Relaxed surfaces of Th4Co17Ir3 (P-62m)

Miller indices refer to the conventional cell with roughly a = 10.1 Å, c = 4.0 Å. A slab's termination, or an adsorbate's site, needn't be the most stable one. Unless it was free, the lattice is the bulk crystal's, which may come from another functional.

A (10-10) slab (34 Co, 6 Ir and 8 Th atoms, net moment 56.3 μB), relaxed in r2SCAN with the first 23 atoms held:
48
Lattice="4.0052 0 0 0 10.1159 0 0 0 31.9155" pbc="T T F"
Co 2.003 4.926 12.138
Co 2.003 9.984 12.243
Th 0 7.415 12.487
Co 0 4.7 13.499
Co 0 0 13.65
Co 2.003 1.285 14.24
Co 2.003 3.719 14.252
Ir 2.003 6.293 14.432
Co 2.003 8.963 14.468
Co 0 2.577 14.725
Co 0 7.897 15.345
Th 0 0.343 16.571
Ir 2.003 2.589 16.571
Th 0 5.058 16.571
Co 2.003 7.735 16.571
Co 0 7.897 17.796
Co 0 2.577 18.416
Ir 2.003 6.293 18.709
Co 2.003 8.963 18.673
Co 2.003 1.285 18.902
Co 2.003 3.719 18.889
Co 0 0 19.491
Co 0 4.7 19.642
Th 0 5.502 7.728
Co 2.003 2.667 7.786
Ir 2.003 7.57 7.963
Th 0 9.838 8.101
Co 0 2.781 8.869
Co 0 7.454 9.73
Ir 2.003 1.118 9.797
Co 2.003 3.881 9.757
Co 2.003 6.223 10.209
Co 2.003 8.674 10.286
Co 0 4.974 10.519
Co 0 9.794 10.988
Th 0 2.399 11.803
Th 0 7.353 20.745
Co 2.003 9.869 20.895
Co 2.003 4.915 21.029
Th 0 2.358 21.175
Co 0 9.794 22.472
Co 0 4.944 22.683
Ir 2.003 1.233 23.068
Co 2.003 6.23 23.055
Co 2.003 8.738 23.081
Co 2.003 3.814 23.3
Co 0 7.431 23.507
Co 0 2.564 23.914

A (10-10) slab (34 Co, 6 Ir and 8 Th atoms, net moment 55.9 μB), relaxed in r2SCAN with the first 24 atoms held:
48
Lattice="4.0052 0 0 0 10.1159 0 0 0 32.1294" pbc="T T F"
Th 0 0.343 12.487
Ir 2.003 2.589 12.487
Th 0 5.058 12.487
Co 2.003 7.735 12.487
Co 0 7.897 13.713
Co 0 2.577 14.333
Ir 2.003 6.293 14.626
Co 2.003 8.963 14.589
Co 2.003 1.285 14.818
Co 2.003 3.719 14.806
Co 0 0 15.408
Co 0 4.7 15.559
Th 0 7.415 16.571
Co 2.003 9.984 16.815
Co 2.003 4.926 16.92
Th 0 2.358 17.165
Co 0 9.758 18.177
Co 0 5.058 18.328
Co 2.003 6.343 18.917
Co 2.003 8.777 18.929
Ir 2.003 1.235 19.11
Co 2.003 3.905 19.146
Co 0 7.635 19.402
Co 0 2.839 20.022
Th 0 2.556 8.008
Co 2.003 4.771 8.151
Co 2.003 10.072 8.317
Th 0 7.383 8.445
Co 0 4.793 9.49
Co 0 10.094 9.451
Co 2.003 1.329 10.162
Co 2.003 3.752 10.219
Ir 2.003 6.378 10.256
Co 2.003 8.968 10.355
Co 0 2.514 10.675
Co 0 7.929 11.218
Th 0 0.022 21.187
Co 2.003 2.718 21.231
Ir 2.003 7.633 21.235
Th 0 5.351 21.301
Co 0 2.738 22.827
Ir 2.003 1.2 23.24
Co 0 7.646 23.157
Co 2.003 3.834 23.485
Co 2.003 8.799 23.503
Co 2.003 6.337 23.556
Co 0 5.114 24.045
Co 0 10.081 24.026

A (11-20) slab (51 Co, 9 Ir and 12 Th atoms, net moment 83 μB), relaxed in r2SCAN with the first 28 atoms held:
72
Lattice="4.0052 0 0 0 17.5213 0 0 0 30.6079" pbc="T T F"
Co 2.003 6.658 12.682
Co 2.003 10.863 12.682
Co 2.003 2.319 12.868
Co 2.003 15.203 12.868
Co 0 7.535 13.748
Co 0 9.986 13.748
Co 2.003 8.761 13.91
Ir 2.003 0 13.999
Co 0 1.846 14.01
Co 0 15.676 14.01
Th 0 4.677 14.23
Th 0 12.844 14.23
Co 2.003 2.331 15.302
Co 2.003 15.19 15.302
Ir 2.003 6.622 15.353
Ir 2.003 10.899 15.353
Th 0 0 16.244
Co 0 2.92 16.587
Th 0 8.761 16.587
Co 0 14.601 16.587
Co 2.003 4.328 16.719
Co 2.003 13.194 16.719
Co 0 5.689 16.945
Co 0 11.832 16.945
Co 2.003 2.102 17.74
Co 2.003 15.419 17.74
Co 2.003 6.442 17.926
Co 2.003 11.079 17.926
Co 2.003 6.518 7.955
Co 2.003 11.004 7.955
Co 0 7.037 8.965
Ir 2.003 8.761 9.021
Co 0 10.485 8.965
Co 2.003 0 9.091
Co 0 1.246 9.138
Th 0 4.144 9.103
Th 0 13.377 9.103
Co 0 16.276 9.138
Ir 2.003 2.262 10.238
Co 2.003 6.409 10.245
Co 2.003 11.112 10.245
Ir 2.003 15.26 10.238
Th 0 8.761 11.242
Co 0 5.769 11.375
Co 0 11.752 11.375
Th 0 0 11.669
Co 2.003 4.446 11.653
Co 2.003 13.076 11.653
Co 0 3.095 11.828
Co 0 14.426 11.828
Co 0 1.308 18.751
Co 0 16.213 18.751
Co 2.003 0 18.888
Co 0 6.943 19.083
Ir 2.003 8.761 19.119
Co 0 10.578 19.083
Th 0 4.112 19.27
Th 0 13.409 19.27
Co 2.003 6.466 20.393
Co 2.003 11.055 20.393
Ir 2.003 2.077 20.494
Ir 2.003 15.445 20.494
Th 0 0 21.301
Th 0 8.761 21.304
Co 2.003 4.295 21.749
Co 0 5.655 21.683
Co 0 11.866 21.683
Co 2.003 13.227 21.749
Co 0 3.077 21.84
Co 0 14.444 21.84
Co 2.003 6.472 22.649
Co 2.003 11.049 22.649

A (21-30) slab (68 Co, 12 Ir and 16 Th atoms, net moment 112.2 μB), relaxed in r2SCAN with the first 33 atoms held:
96
Lattice="4.0052 0 0 0 26.7642 0 0 0 28.6403" pbc="T T F"
Co 0 13.382 12
Th 0 10.45 12.216
Ir 2.003 3.778 12.591
Co 2.003 17.093 12.649
Th 0 24.221 12.665
Co 0 21.399 12.984
Co 0 7.647 13.104
Co 2.003 12.797 13.287
Ir 2.003 19.584 13.321
Ir 2.003 26.343 13.4
Co 2.003 6.29 13.5
Co 0 17.774 13.682
Co 0 4.995 13.979
Co 2.003 8.668 14.082
Th 0 1.912 14.208
Co 2.003 22.119 14.161
Th 0 15.035 14.432
Co 0 12.138 14.5
Co 2.003 10.964 14.89
Co 0 9.73 14.963
Co 2.003 17.541 15.042
Co 2.003 4.442 15.084
Co 0 25.727 15.14
Co 2.003 24.348 15.175
Co 0 22.941 15.312
Th 0 20.008 15.527
Ir 2.003 13.337 15.903
Th 0 7.015 15.976
Co 2.003 26.652 15.961
Co 0 4.193 16.295
Co 0 17.206 16.415
Ir 2.003 2.378 16.633
Co 2.003 22.355 16.598
Th 0 22.729 7.879
Co 0 19.875 8.278
Co 0 6.475 8.485
Co 2.003 5.204 8.638
Co 2.003 12.016 8.634
Co 2.003 18.685 8.576
Co 2.003 25.241 8.571
Co 0 3.934 8.803
Co 0 17.47 8.876
Th 0 1.043 9.01
Ir 2.003 21.136 9.191
Co 2.003 7.539 9.293
Th 0 14.552 9.336
Co 0 11.743 9.728
Co 0 24.928 9.668
Co 2.003 3.202 9.912
Ir 2.003 9.97 10.041
Ir 2.003 16.622 10.079
Co 0 8.331 10.232
Co 2.003 23.56 10.185
Co 0 22.327 10.551
Co 2.003 25.934 10.779
Co 2.003 12.555 10.864
Th 0 5.491 11.085
Th 0 19.222 11.06
Co 0 2.585 11.222
Co 0 0.185 11.642
Co 2.003 1.442 11.596
Co 2.003 7.938 11.721
Co 0 16.151 11.783
Co 2.003 21.723 11.777
Co 2.003 14.763 11.861
Ir 2.003 9.134 16.693
Co 2.003 15.878 16.851
Co 0 0.583 16.994
Co 0 14.689 17.344
Th 0 11.529 17.44
Co 2.003 18.116 17.425
Co 2.003 4.872 17.523
Co 0 21.717 17.732
Th 0 24.597 17.715
Co 2.003 20.473 18.014
Co 0 19.068 18.181
Co 2.003 0.344 18.375
Co 2.003 14.094 18.41
Co 2.003 7.209 18.523
Co 0 8.488 18.531
Co 0 5.863 18.643
Th 0 2.731 18.82
Co 2.003 9.479 19.212
Ir 2.003 22.751 19.308
Th 0 16.582 19.576
Co 2.003 5.121 19.747
Ir 2.003 11.873 19.737
Co 0 13.515 19.771
Co 0 26.518 19.809
Ir 2.003 18.741 19.915
Co 0 10.499 20.123
Co 2.003 25.178 20.118
Th 0 20.838 20.446
Co 0 23.959 20.417
Co 2.003 0.712 20.602
Co 2.003 14.177 20.683

A (20-21) slab (68 Co, 12 Ir and 16 Th atoms, net moment 111.5 μB), relaxed in r2SCAN with the first 39 atoms held:
96
Lattice="10.1159 0 0 5.058 11.8708 0 0 0 27.9004" pbc="T T F"
Co 5.058 3.25 11.751
Co 10.474 3.139 11.853
Co 7.277 9.013 11.909
Th 7.758 2.392 12.536
Co 11.455 11.171 12.65
Co 13.889 11.18 12.641
Co 6.211 5.205 12.677
Ir 8.881 5.179 12.701
Th 4.715 8.108 12.736
Th 10.116 8.108 12.736
Co 3.773 5.037 12.831
Co 11.455 5.046 12.823
Co 6.211 11.011 12.796
Ir 8.881 11.038 12.771
Th 2.7 1.954 12.937
Co 5.416 1.207 13.62
Co 7.277 7.204 13.564
Co 10.116 1.095 13.722
Co 12.597 6.746 13.982
Co 10.248 3.485 14.25
Co 5.19 3.563 14.179
Co 7.439 9.46 14.214
Ir 12.585 9.46 14.214
Co 7.539 0.302 14.447
Co 5.058 5.953 14.707
Co 10.474 5.842 14.809
Co 7.277 11.716 14.865
Th 7.758 5.095 15.492
Co 6.397 2.003 15.606
Co 8.831 2.012 15.597
Co 6.211 7.908 15.633
Ir 3.823 1.87 15.727
Ir 8.881 7.881 15.657
Th 4.715 10.811 15.692
Th 10.116 10.811 15.692
Co 1.153 1.843 15.752
Co 3.773 7.739 15.787
Co 11.455 7.748 15.779
Th 2.7 4.656 15.893
Co 5.111 7.615 7.99
Co 2.537 1.564 8.121
Co 7.568 4.03 8.376
Co 12.809 6.806 8.471
Co 5.349 10.001 8.492
Ir 2.384 4.267 8.583
Co 0.416 0.382 8.936
Co 4.948 0.791 8.868
Co 7.322 6.353 8.952
Th 12.79 11.654 9.533
Co 6.272 2.508 9.637
Co 3.754 8.52 9.647
Th 4.734 5.414 9.727
Co 11.442 8.387 9.707
Ir 8.865 2.383 9.799
Th 10.211 5.417 9.824
Co 6.328 8.32 9.813
Co 1.309 2.357 9.87
Co 3.794 2.439 9.865
Ir 8.994 8.237 10.01
Th 7.846 11.14 9.987
Co 7.319 4.504 10.569
Co 10.526 10.344 10.587
Co 5.066 10.291 10.747
Co 2.492 4.05 11.098
Co 5.213 0.846 11.209
Co 10.262 0.748 11.287
Co 7.438 6.725 11.267
Ir 12.605 6.765 11.267
Co 12.626 9.508 11.422
Co 5.429 3.977 16.515
Co 7.239 9.839 16.539
Co 10.098 3.655 16.793
Co 12.634 9.438 16.956
Co 2.347 0.312 17.137
Co 5.224 6.294 17.098
Ir 7.54 0.348 17.219
Co 10.222 6.238 17.272
Co 7.712 3.029 17.473
Co 5.067 8.623 17.701
Co 10.516 8.715 17.698
Co 2.22 2.485 17.984
Th 5.076 1.81 18.361
Ir 8.976 10.667 18.425
Ir 3.783 4.676 18.548
Co 6.484 4.819 18.456
Co 8.903 4.785 18.454
Th 7.937 7.823 18.468
Th 9.735 1.391 18.635
Co 11.348 4.498 18.559
Co 6.274 10.616 18.62
Co 11.434 10.603 18.629
Co 13.885 10.388 18.668
Th 12.702 7.244 18.758
Co 5.365 6.852 19.287
Co 2.376 0.572 19.394
Co 5.247 9.097 19.968
